Relaxed structures from a DFT study of a free-standing (110) film of 3 cation layers cut from non-polar orthorhombic (Pbcn) ZrO2; indexed on a 5.0 × 5.6 × 5.2 Å cell, bare

They can include metastable forms, forms that only their symmetry keeps from distorting, and reference structures, such as a clean host or a free molecule. Many lattices were held, and may come from another functional. Learned potentials proposed many of the starting structures, and made any amorphous part.

A film (24 O and 12 Zr atoms), relaxed in r2SCAN+rVV10:
36
Lattice="5.183 0 0 0 7.5377 0 0 0 23.3" pbc="T T F"
O 5.165 0.566 7.012
O 2.288 5.109 6.994
O 2.712 0.421 7.239
Zr 3.977 2.179 7.469
O 4.805 4.131 7.528
Zr 3.843 6.252 7.48
O 2.121 2.605 8.259
Zr 1.326 0.532 8.712
Zr 1.375 4.478 8.681
O 0.082 6.333 9.029
O 4.766 1.809 9.212
O 2.675 6.237 9.201
O 2.138 1.134 10.544
O 0.062 4.169 10.52
O 2.68 3.996 10.671
Zr 3.988 5.91 10.881
Zr 3.921 2.303 11.052
O 4.715 0.237 11.388
O 2.122 6.22 11.911
Zr 1.33 4.154 12.249
Zr 1.396 0.547 12.42
O 0.089 2.461 12.63
O 2.654 2.287 12.781
O 4.729 5.322 12.756
O 0.084 0.217 14.1
O 2.175 4.648 14.088
O 2.674 0.123 14.272
Zr 3.967 1.978 14.62
Zr 3.917 5.924 14.588
O 4.714 3.851 15.04
Zr 1.252 0.203 15.821
O 2.211 2.325 15.771
Zr 1.386 4.277 15.832
O 0.12 6.035 16.061
O 4.879 1.345 16.306
O 2.573 5.889 16.289

A film (24 O and 12 Zr atoms), relaxed in r2SCAN+rVV10:
36
Lattice="5.183 0 0 0 7.5377 0 0 0 23.8" pbc="T T F"
O 2.189 5.337 7.012
O 5.005 0.75 7.176
O 2.569 0.584 7.604
O 4.675 4.275 7.612
Zr 3.73 6.441 7.617
Zr 3.882 2.323 7.707
O 2.055 2.801 8.553
Zr 1.25 4.652 8.655
Zr 1.211 0.698 9.074
O 0.03 6.503 9.093
O 4.763 2.019 9.444
O 2.674 6.144 9.4
O 0.359 4.506 10.639
O 2.273 1.064 10.793
Zr 4.056 5.931 11.029
O 3.009 3.977 11.196
Zr 3.981 2.182 11.383
O 4.945 0.192 11.501
O 2.356 6.262 12.301
Zr 1.393 4.268 12.418
O 0.415 2.477 12.603
Zr 1.462 0.523 12.773
O 4.868 5.391 13.007
O 2.946 1.952 13.163
O 0.079 0.309 14.4
O 2.17 4.44 14.358
Zr 3.802 5.758 14.72
O 2.62 7.491 14.709
Zr 3.84 1.806 15.147
O 4.646 3.657 15.244
Zr 1.287 4.136 16.095
Zr 1.136 0.012 16.184
O 2.081 2.183 16.186
O 5.154 5.873 16.196
O 2.406 5.708 16.63
O 4.78 1.121 16.788
